Relaxed structures from a DFT study of one Au atom on free-standing monolayer 1H-WS2 with two neighbouring S vacancies in the upper face

They can include metastable forms and reference structures, such as a clean host or a free molecule. Learned potentials proposed many of the starting structures, and made any amorphous part.

A slab (AuS52W27, net moment 1 μB), relaxed in r2SCAN+rVV10:
80
Lattice="14.2655 8.2362 0 -14.2655 8.2362 0 0 0 17" pbc="T T F"
S -0.795 1.387 6.686
S 2.405 1.415 6.776
S -2.389 4.115 6.815
S 0.805 4.121 6.806
S -10.292 6.891 6.825
S 11.895 6.89 6.793
S 10.299 9.645 6.814
S 0.764 15.134 6.85
S -5.553 4.14 6.866
S 3.973 4.143 6.861
S 7.139 4.139 6.877
S -7.124 6.886 6.873
S -3.96 6.878 6.874
S -0.792 6.88 6.859
S 2.377 6.88 6.871
S 5.543 6.887 6.88
S 8.707 6.882 6.858
S -8.706 9.636 6.866
S -5.537 9.631 6.885
S -2.374 9.628 6.884
S 0.791 9.628 6.884
S 3.955 9.63 6.886
S 7.128 9.634 6.873
S -3.946 12.381 6.883
S -0.781 12.368 6.86
S 2.356 12.375 6.858
S 5.54 12.376 6.877
W -2.318 2.239 8.322
W 0.757 2.233 8.29
W -11.888 7.848 8.329
W 13.402 7.895 8.308
W 3.95 2.308 8.41
W -3.953 5.03 8.418
W -0.794 5.007 8.38
W 2.369 5.029 8.412
W -7.133 5.056 8.434
W 5.548 5.052 8.437
W 8.726 5.064 8.435
W -8.722 7.802 8.422
W -5.541 7.794 8.443
W -2.373 7.785 8.436
W 0.79 7.783 8.435
W 3.955 7.794 8.444
W 7.137 7.804 8.435
W 10.322 7.811 8.388
W -7.129 10.546 8.441
W -3.953 10.549 8.448
W -0.792 10.547 8.447
W 5.546 10.547 8.442
W 8.733 10.545 8.421
W 2.37 10.552 8.446
W -2.343 13.327 8.425
W 0.771 13.295 8.406
W 3.935 13.309 8.419
S 2.278 1.373 9.942
S -2.33 4.032 9.931
S 0.748 4.016 9.916
S 10.393 9.623 9.944
S -5.536 4.131 9.99
S 3.945 4.125 9.986
S 7.139 4.144 10
S -0.791 6.827 9.975
S 2.363 6.85 9.995
S -10.361 6.916 9.952
S -7.142 6.885 9.997
S -3.949 6.854 9.996
S 5.55 6.884 10.001
S 8.747 6.904 9.98
S 11.946 6.983 9.961
S -8.737 9.63 9.988
S -5.543 9.629 10.007
S -2.373 9.618 10.007
S 0.79 9.616 10.004
S 3.959 9.631 10.007
S 7.151 9.635 9.997
S -3.937 12.405 9.993
S -0.787 12.409 9.997
S 2.355 12.414 9.988
S 5.529 12.391 9.99
Au 0.692 15.253 10.314

A slab (AuS52W27, net moment 1 μB), relaxed in r2SCAN+rVV10:
80
Lattice="14.2655 8.2362 0 -14.2655 8.2362 0 0 0 17" pbc="T T F"
Au -11.773 9.672 5.745
S -0.819 1.365 7.883
S 0.772 15.082 7.883
S 2.37 1.369 8.049
S -2.4 4.113 8.038
S 0.799 4.105 8.032
S -10.311 6.877 8.032
S 11.912 6.878 7.989
S 10.307 9.626 8.046
S 2.361 12.339 8.037
S -0.776 12.35 8.047
S -5.554 4.12 8.099
S 3.967 4.102 8.123
S 7.134 4.119 8.139
S -7.141 6.876 8.111
S -3.974 6.873 8.111
S -0.798 6.875 8.088
S 2.384 6.85 8.111
S 5.554 6.852 8.134
S 8.731 6.866 8.111
S -8.73 9.622 8.123
S -5.554 9.621 8.134
S -2.381 9.619 8.113
S 0.79 9.603 8.099
S 3.965 9.595 8.11
S 7.14 9.602 8.112
S 5.555 12.345 8.087
S -3.953 12.365 8.111
W 13.543 7.82 9.439
W 0.695 2.21 9.516
W -2.304 2.252 9.54
W -12.004 7.734 9.516
W 0.799 13.352 9.54
W -0.797 5 9.605
W 10.375 7.806 9.617
W -2.318 13.32 9.617
W 3.931 13.283 9.604
W 3.914 2.26 9.674
W -7.142 5.036 9.661
W -3.958 5.021 9.652
W 2.36 4.999 9.657
W 5.542 5.023 9.699
W 8.741 5.047 9.683
W -8.757 7.782 9.656
W -5.556 7.78 9.684
W -2.377 7.779 9.668
W 0.79 7.77 9.661
W 3.96 7.771 9.684
W 7.153 7.78 9.683
W -7.145 10.524 9.698
W -3.951 10.541 9.683
W -0.78 10.545 9.656
W 2.369 10.535 9.651
W 5.548 10.525 9.667
W 8.742 10.525 9.656
S 2.156 1.245 11.142
S 0.727 3.992 11.149
S -10.444 6.87 11.149
S 12.099 6.986 11.123
S -2.329 4.035 11.16
S -5.542 4.116 11.22
S 3.921 4.085 11.243
S -3.955 6.846 11.231
S -0.792 6.82 11.204
S 2.358 6.833 11.228
S -7.169 6.863 11.228
S 8.794 6.895 11.219
S -8.768 9.59 11.243
S -2.357 9.624 11.232
S 0.794 9.616 11.22
S 3.951 9.625 11.229
S 7.155 9.62 11.232
S 10.425 9.615 11.168
S -3.897 12.405 11.219
S 2.33 12.439 11.159
S 5.509 12.376 11.203
S -0.726 12.457 11.169
S 7.146 4.126 11.255
S 5.555 6.866 11.25
S -5.542 9.615 11.25

A slab (AuS52W27, net moment 1 μB), relaxed in r2SCAN+rVV10:
80
Lattice="14.2655 8.2362 0 -14.2655 8.2362 0 0 0 17" pbc="T T F"
Au 1.299 15.036 5.723
S -0.832 1.395 7.904
S 2.367 1.388 8.032
S 11.904 6.906 8.013
S 0.768 15.106 7.971
S -5.562 4.144 8.124
S -2.409 4.135 8.062
S 0.794 4.128 8.055
S 3.959 4.122 8.145
S -10.312 6.9 8.062
S -7.145 6.898 8.138
S -3.978 6.895 8.137
S -0.804 6.895 8.114
S 2.376 6.873 8.135
S 8.719 6.888 8.131
S -8.736 9.641 8.148
S -2.386 9.64 8.139
S 0.784 9.624 8.128
S 3.958 9.617 8.136
S 7.13 9.625 8.135
S 10.294 9.649 8.068
S -3.957 12.388 8.136
S -0.782 12.37 8.072
S 2.354 12.358 8.066
S 5.546 12.368 8.114
S 7.128 4.14 8.161
S 5.546 6.873 8.156
S -5.559 9.643 8.159
W 0.699 2.226 9.529
W -11.988 7.764 9.548
W 13.512 7.866 9.473
W -2.318 2.273 9.562
W -0.803 5.018 9.629
W 10.359 7.828 9.639
W -2.323 13.345 9.643
W 3.925 13.306 9.634
W 0.796 13.358 9.576
W 3.903 2.279 9.689
W -3.965 5.042 9.677
W 2.354 5.021 9.679
W 5.535 5.043 9.719
W -7.148 5.059 9.688
W 8.734 5.07 9.705
W -8.757 7.802 9.686
W -5.56 7.802 9.71
W -2.382 7.8 9.694
W 0.783 7.789 9.687
W 3.952 7.792 9.708
W 7.143 7.802 9.705
W -7.151 10.547 9.722
W 5.54 10.546 9.693
W 8.731 10.548 9.68
W -3.956 10.563 9.708
W -0.787 10.566 9.684
W 2.365 10.553 9.68
S 2.154 1.271 11.162
S 0.724 4.006 11.166
S -5.548 4.137 11.246
S -2.337 4.053 11.183
S -0.798 6.837 11.229
S -10.44 6.892 11.182
S 8.782 6.917 11.242
S 12.079 7.015 11.153
S 0.786 9.635 11.247
S 10.413 9.637 11.192
S -3.904 12.429 11.242
S 5.504 12.397 11.23
S -0.736 12.477 11.199
S 2.329 12.453 11.192
S 3.915 4.103 11.261
S 7.139 4.148 11.277
S -7.17 6.884 11.257
S -3.96 6.867 11.257
S 2.352 6.852 11.254
S 5.547 6.885 11.272
S -8.776 9.616 11.264
S -5.548 9.638 11.275
S -2.364 9.644 11.258
S 3.947 9.642 11.257
S 7.147 9.64 11.255

A slab (AuS52W27, net moment 1 μB), relaxed in r2SCAN+rVV10:
80
Lattice="14.2655 8.2362 0 -14.2655 8.2362 0 0 0 17" pbc="T T F"
S -0.834 2.074 6.502
S 0.867 4.318 7.102
S -2.485 4.381 7.078
S 10.285 9.6 7.144
S 2.505 12.241 7.143
S -5.571 4.15 7.249
S -10.296 6.851 7.24
S -0.809 7.007 7.211
S -11.932 9.577 7.167
S -0.849 12.26 7.229
S -2.523 14.943 7.156
S 3.973 4.107 7.281
S 5.568 6.836 7.308
S 8.7 6.836 7.287
S -7.155 6.888 7.31
S 2.414 6.907 7.268
S -4.019 6.959 7.287
S -8.756 9.61 7.317
S -5.592 9.63 7.342
S -2.402 9.64 7.318
S 0.798 9.615 7.277
S 4.03 9.562 7.27
S 7.157 9.596 7.269
S -7.145 12.341 7.336
S -3.995 12.321 7.319
S 5.582 12.343 7.275
S 0.774 14.977 7.328
Au 13.311 8.435 7.884
W 0.599 2.446 8.48
W -2.26 2.511 8.451
W -0.806 5.131 8.675
W 0.868 13.037 8.687
W 3.861 2.273 8.818
W -7.128 5.04 8.847
W -3.987 5.093 8.794
W 2.376 5.059 8.801
W -11.928 7.738 8.767
W -2.394 7.812 8.85
W 0.799 7.795 8.823
W 10.342 7.77 8.772
W 2.436 10.472 8.812
W 5.585 10.509 8.842
W 8.773 10.542 8.778
W 3.957 13.25 8.797
W 5.529 5.018 8.88
W -8.767 7.771 8.859
W -5.586 7.8 8.891
W 3.991 7.769 8.86
W 7.156 7.778 8.855
W -7.182 10.522 8.904
W -3.986 10.523 8.902
W -0.785 10.523 8.867
W -2.388 13.217 8.874
W -5.547 13.265 8.887
W -0.203 15.061 9.64
S 2.025 1.349 10.224
S -2.302 4.099 10.22
S 0.677 4.069 10.221
S 10.565 9.68 10.187
S -5.51 4.106 10.378
S 3.885 4.082 10.404
S -10.429 6.844 10.377
S -0.791 6.849 10.357
S -7.18 6.855 10.435
S -3.968 6.866 10.416
S 2.367 6.852 10.397
S 5.567 6.859 10.432
S 8.77 6.91 10.394
S -8.836 9.601 10.422
S -2.367 9.613 10.445
S 0.831 9.598 10.4
S 4.007 9.595 10.415
S 7.218 9.63 10.389
S 2.403 12.314 10.351
S -0.711 12.433 10.447
S 5.545 12.354 10.388
S 7.109 4.124 10.457
S -5.589 9.613 10.469
S -3.968 12.345 10.46
S -2.434 15.056 10.498
